Relaxed structures: Fm-3m SrF2(111) on I4/mmm KAgO(110)

8 cells of SrF2(111) on 3 of KAgO(110), with [12-3] along [1-13]; the film is strained by −0.7% and −2.3% in the plane and +1.5% along its normal. The learned potential PET-MAD placed the film on the substrate, for up to three pairs of terminations. DFT then relaxed up to 6 Å on each side of the interface, with the rest of the substrate held and the rest of the film rigid, and the same atoms of each slab alone.

The interface (36 Ag, 96 F, 36 K, 36 O and 48 Sr atoms), relaxed in r2SCAN+rVV10:
252
Lattice="8.1087 6.9104 0 -8.1087 6.9104 0 0 0 53.76" pbc="T T F"
K 0.003 2.284 7.222
K -2.699 4.626 7.225
K 2.707 4.626 7.225
K -2.7 9.194 7.222
K 2.706 9.194 7.222
K 0.004 11.537 7.225
O -5.402 4.86 7.502
O 0.004 4.86 7.502
O 5.41 4.86 7.502
Ag -5.405 6.909 7.496
Ag 0.001 6.909 7.496
Ag 5.407 6.909 7.496
O -5.403 8.96 7.506
O 0.003 8.96 7.506
O 5.409 8.96 7.506
Ag -5.403 4.83 9.551
Ag 0.003 4.83 9.551
Ag 5.408 4.83 9.551
Ag -5.404 8.995 9.553
Ag 0.002 8.995 9.553
Ag 5.408 8.995 9.553
O -5.406 4.864 11.598
O 0 4.864 11.598
O 5.406 4.864 11.598
Ag -5.406 6.91 11.618
Ag 0 6.911 11.618
Ag 5.406 6.91 11.618
O -5.406 8.957 11.598
O 0 8.957 11.598
O 5.406 8.957 11.598
K 0 2.214 11.765
K -2.703 4.697 11.765
K 2.703 4.697 11.765
K -2.703 9.124 11.765
K 2.703 9.124 11.765
K 0 11.607 11.765
K -5.406 4.697 14.248
K 0 4.697 14.248
K 5.406 4.697 14.248
K -5.406 9.124 14.248
K 0 9.124 14.248
K 5.406 9.124 14.248
Ag 0 0 14.395
O 0 2.047 14.415
O -2.703 4.864 14.415
O 2.703 4.864 14.415
Ag -2.703 6.91 14.395
Ag 2.703 6.911 14.395
O -2.703 8.957 14.415
O 2.703 8.957 14.415
O 0 11.774 14.415
Ag 0 2.067 16.462
Ag -2.703 4.843 16.462
Ag 2.703 4.843 16.462
Ag -2.703 8.977 16.462
Ag 2.703 8.977 16.462
Ag 0 11.754 16.462
Ag 0 0 18.529
O 0 2.047 18.509
O -2.703 4.864 18.509
O 2.703 4.864 18.509
Ag -2.703 6.91 18.529
Ag 2.703 6.911 18.529
O -2.703 8.957 18.509
O 2.703 8.957 18.509
O 0 11.774 18.509
K -5.406 4.697 18.675
K 0 4.697 18.675
K 5.406 4.697 18.675
K -5.406 9.124 18.675
K 0 9.124 18.675
K 5.406 9.124 18.675
K -2.691 4.699 21.147
K 2.711 9.131 21.147
K 0.005 11.608 21.148
K 0.012 2.222 21.167
K 2.713 4.691 21.162
K -2.698 9.133 21.169
O -5.397 4.885 21.259
Ag -5.396 6.932 21.323
Ag 0.011 6.911 21.308
Ag 5.415 6.909 21.314
O 0.006 8.959 21.305
O 5.416 8.956 21.296
O 0.013 4.863 21.353
O 5.412 4.861 21.372
O -5.398 8.976 21.44
Ag -5.399 4.837 23.301
Ag 5.439 8.993 23.344
Ag 0.057 4.866 23.405
Ag 5.383 4.871 23.426
Ag -0.014 8.986 23.355
Ag -5.39 8.927 23.5
O -5.402 4.819 25.33
K 2.729 4.647 25.425
Ag -5.389 6.836 25.422
Ag 0.024 6.945 25.406
Ag 5.417 6.957 25.411
O -0.042 8.989 25.401
O 5.469 9.001 25.386
K -2.594 4.656 25.526
O 0.111 4.898 25.471
O 5.345 4.906 25.501
K -0.078 11.567 25.518
O -5.38 8.88 25.602
K -2.693 9.198 25.647
K 2.713 9.256 25.633
K 0.026 2.302 25.66
F -3.13 7.247 27.733
F -7.506 7.256 27.756
F -1.376 3.801 27.919
F 2.792 3.944 27.873
F -1.127 10.732 27.909
F 0.899 7.305 28.057
F 4.736 7.307 28.097
F 2.815 10.63 28.069
Sr -5.319 8.454 28.377
Sr 4.884 4.964 28.645
Sr 0.716 4.968 28.67
Sr -1.158 8.421 28.744
Sr -1.337 1.506 28.799
Sr 0.829 11.907 28.84
Sr -3.321 4.999 28.856
Sr 2.811 8.392 29.014
F 0.779 2.624 29.486
F -3.28 9.527 29.458
F -1.267 6.116 29.627
F 6.879 6.1 29.637
F -5.305 6.232 29.558
F 2.8 6.039 29.679
F 0.778 9.601 29.722
F 4.832 9.608 29.743
F 0.748 4.958 31.227
F 4.856 4.954 31.222
F -1.256 8.437 31.244
F -5.304 8.458 31.212
F -1.243 1.523 31.269
F -3.299 5.011 31.29
F 0.805 11.915 31.284
F 2.804 8.421 31.394
Sr 0.796 2.661 32.075
Sr -1.239 6.128 32.134
Sr 2.806 6.08 32.133
Sr 6.848 6.118 32.134
Sr -5.305 6.173 32.13
Sr -3.293 9.569 32.062
Sr 0.763 9.589 32.179
Sr 4.843 9.591 32.189
F -1.25 3.812 32.992
F 2.805 3.812 32.992
F -7.331 7.268 32.992
F -3.277 7.268 32.992
F 0.777 7.268 32.992
F 4.832 7.268 32.992
F -1.25 10.723 32.992
F 2.805 10.723 32.992
F 0.778 2.68 34.65
F -5.304 6.135 34.65
F -1.249 6.135 34.65
F 2.805 6.135 34.65
F 6.859 6.135 34.65
F -3.277 9.59 34.65
F 0.778 9.59 34.65
F 4.832 9.59 34.65
Sr -1.25 3.822 35.512
Sr 2.805 3.822 35.512
Sr -7.331 7.278 35.512
Sr -3.277 7.278 35.512
Sr 0.778 7.278 35.512
Sr 4.832 7.278 35.512
Sr -1.25 10.733 35.512
Sr 2.805 10.733 35.512
F -1.25 1.509 36.374
F -3.277 4.964 36.374
F 0.778 4.964 36.374
F 4.832 4.964 36.374
F -5.304 8.419 36.374
F -1.25 8.419 36.374
F 2.805 8.419 36.374
F 0.778 11.875 36.374
F -1.249 3.832 38.032
F 2.805 3.832 38.032
F -7.331 7.287 38.032
F -3.277 7.287 38.032
F 0.778 7.287 38.032
F 4.832 7.287 38.032
F -1.249 10.742 38.032
F 2.805 10.742 38.032
Sr -1.25 1.519 38.894
Sr -3.277 4.974 38.894
Sr 0.778 4.974 38.894
Sr 4.832 4.974 38.894
Sr -5.304 8.43 38.894
Sr -1.25 8.43 38.894
Sr 2.805 8.43 38.894
Sr 0.778 11.885 38.894
F 0.778 2.661 39.756
F -5.304 6.116 39.756
F -1.25 6.116 39.756
F 2.805 6.116 39.756
F 6.859 6.116 39.756
F -3.277 9.571 39.756
F 0.777 9.571 39.756
F 4.832 9.571 39.756
F -1.249 1.528 41.414
F -3.277 4.983 41.414
F 0.778 4.983 41.414
F 4.832 4.983 41.414
F -5.304 8.439 41.414
F -1.249 8.439 41.414
F 2.805 8.439 41.414
F 0.778 11.894 41.414
Sr 0.776 2.67 42.279
Sr -5.306 6.125 42.279
Sr -1.251 6.125 42.279
Sr 2.803 6.125 42.279
Sr 6.858 6.125 42.279
Sr -3.278 9.581 42.279
Sr 0.776 9.581 42.279
Sr 4.83 9.581 42.279
F -1.249 3.813 43.146
F 2.806 3.813 43.146
F -7.33 7.268 43.146
F -3.276 7.268 43.146
F 0.779 7.268 43.146
F 4.833 7.268 43.146
F -1.249 10.723 43.146
F 2.806 10.723 43.146
F 0.781 2.681 44.772
F -5.301 6.136 44.772
F -1.246 6.136 44.772
F 2.808 6.136 44.772
F 6.862 6.136 44.772
F -3.273 9.591 44.772
F 0.781 9.591 44.772
F 4.835 9.591 44.772
Sr -1.247 3.824 45.643
Sr 2.807 3.824 45.643
Sr -7.329 7.279 45.643
Sr -3.275 7.279 45.643
Sr 0.78 7.279 45.643
Sr 4.834 7.279 45.643
Sr -1.247 10.735 45.643
Sr 2.807 10.735 45.643
F -1.246 1.516 46.496
F -3.273 4.971 46.496
F 0.782 4.971 46.496
F 4.836 4.971 46.496
F -5.3 8.426 46.496
F -1.246 8.426 46.496
F 2.809 8.426 46.496
F 0.782 11.881 46.496

The strained slab of Fm-3m SrF2(111) alone (96 F and 48 Sr atoms), relaxed in r2SCAN+rVV10:
144
Lattice="8.1087 6.9104 0 -8.1087 6.9104 0 0 0 32" pbc="T T F"
F -1.245 3.806 6.706
F 2.809 3.806 6.706
F -7.326 7.261 6.706
F -3.272 7.261 6.706
F 0.782 7.261 6.706
F 4.837 7.261 6.706
F -1.245 10.716 6.706
F 2.81 10.716 6.706
Sr -1.247 1.497 7.56
Sr -3.274 4.952 7.56
Sr 0.78 4.952 7.56
Sr 4.835 4.952 7.56
Sr -5.301 8.407 7.56
Sr -1.247 8.407 7.56
Sr 2.808 8.407 7.56
Sr 0.78 11.862 7.56
F 0.782 2.64 8.432
F -5.3 6.095 8.432
F -1.245 6.095 8.432
F 2.809 6.095 8.432
F 6.863 6.095 8.432
F -3.273 9.55 8.432
F 0.782 9.55 8.432
F 4.836 9.55 8.432
F -1.246 1.511 10.056
F -3.273 4.966 10.056
F 0.781 4.966 10.056
F 4.835 4.966 10.056
F -5.301 8.422 10.056
F -1.246 8.422 10.056
F 2.808 8.422 10.056
F 0.781 11.877 10.056
Sr 0.779 2.653 10.925
Sr -5.302 6.108 10.925
Sr -1.248 6.108 10.925
Sr 2.807 6.108 10.925
Sr 6.861 6.108 10.925
Sr -3.275 9.563 10.925
Sr 0.779 9.563 10.925
Sr 4.834 9.563 10.925
F -1.247 3.796 11.79
F 2.807 3.796 11.79
F -7.329 7.251 11.79
F -3.274 7.251 11.79
F 0.78 7.251 11.79
F 4.834 7.251 11.79
F -1.247 10.706 11.79
F 2.807 10.706 11.79
F 0.78 2.663 13.448
F -5.301 6.118 13.448
F -1.247 6.118 13.448
F 2.807 6.118 13.448
F 6.862 6.118 13.448
F -3.274 9.574 13.448
F 0.78 9.574 13.448
F 4.834 9.574 13.448
Sr -1.247 3.806 14.31
Sr 2.807 3.806 14.31
Sr -7.329 7.261 14.31
Sr -3.274 7.261 14.31
Sr 0.78 7.261 14.31
Sr 4.834 7.261 14.31
Sr -1.247 10.716 14.31
Sr 2.807 10.716 14.31
F -1.247 1.492 15.172
F -3.275 4.947 15.172
F 0.78 4.947 15.172
F 4.834 4.947 15.172
F -5.302 8.403 15.172
F -1.247 8.403 15.172
F 2.807 8.403 15.172
F 0.78 11.858 15.172
F -1.247 3.815 16.83
F 2.807 3.815 16.83
F -7.329 7.27 16.83
F -3.274 7.27 16.83
F 0.78 7.27 16.83
F 4.834 7.27 16.83
F -1.247 10.725 16.83
F 2.807 10.725 16.83
Sr -1.247 1.502 17.693
Sr -3.274 4.957 17.693
Sr 0.78 4.957 17.693
Sr 4.834 4.957 17.693
Sr -5.302 8.413 17.693
Sr -1.247 8.413 17.693
Sr 2.807 8.413 17.693
Sr 0.78 11.868 17.693
F 0.78 2.644 18.554
F -5.302 6.099 18.554
F -1.247 6.099 18.554
F 2.807 6.099 18.554
F 6.861 6.099 18.554
F -3.275 9.554 18.554
F 0.78 9.554 18.554
F 4.834 9.554 18.554
F -1.247 1.511 20.212
F -3.274 4.967 20.212
F 0.78 4.967 20.212
F 4.834 4.967 20.212
F -5.301 8.422 20.212
F -1.247 8.422 20.212
F 2.807 8.422 20.212
F 0.78 11.877 20.212
Sr 0.778 2.654 21.077
Sr -5.303 6.109 21.077
Sr -1.249 6.109 21.077
Sr 2.806 6.109 21.077
Sr 6.86 6.109 21.077
Sr -3.276 9.564 21.077
Sr 0.778 9.564 21.077
Sr 4.833 9.564 21.077
F -1.246 3.796 21.945
F 2.808 3.796 21.945
F -7.328 7.251 21.945
F -3.273 7.251 21.945
F 0.781 7.251 21.945
F 4.835 7.251 21.945
F -1.246 10.707 21.945
F 2.808 10.707 21.945
F 0.783 2.664 23.57
F -5.298 6.119 23.57
F -1.244 6.119 23.57
F 2.81 6.119 23.57
F 6.865 6.119 23.57
F -3.271 9.575 23.57
F 0.783 9.575 23.57
F 4.838 9.575 23.57
Sr -1.245 3.807 24.441
Sr 2.809 3.807 24.441
Sr -7.327 7.263 24.441
Sr -3.272 7.263 24.441
Sr 0.782 7.263 24.441
Sr 4.837 7.263 24.441
Sr -1.245 10.718 24.441
Sr 2.809 10.718 24.441
F -1.243 1.499 25.294
F -3.27 4.954 25.294
F 0.784 4.954 25.294
F 4.838 4.954 25.294
F -5.298 8.409 25.294
F -1.243 8.409 25.294
F 2.811 8.409 25.294
F 0.784 11.864 25.294
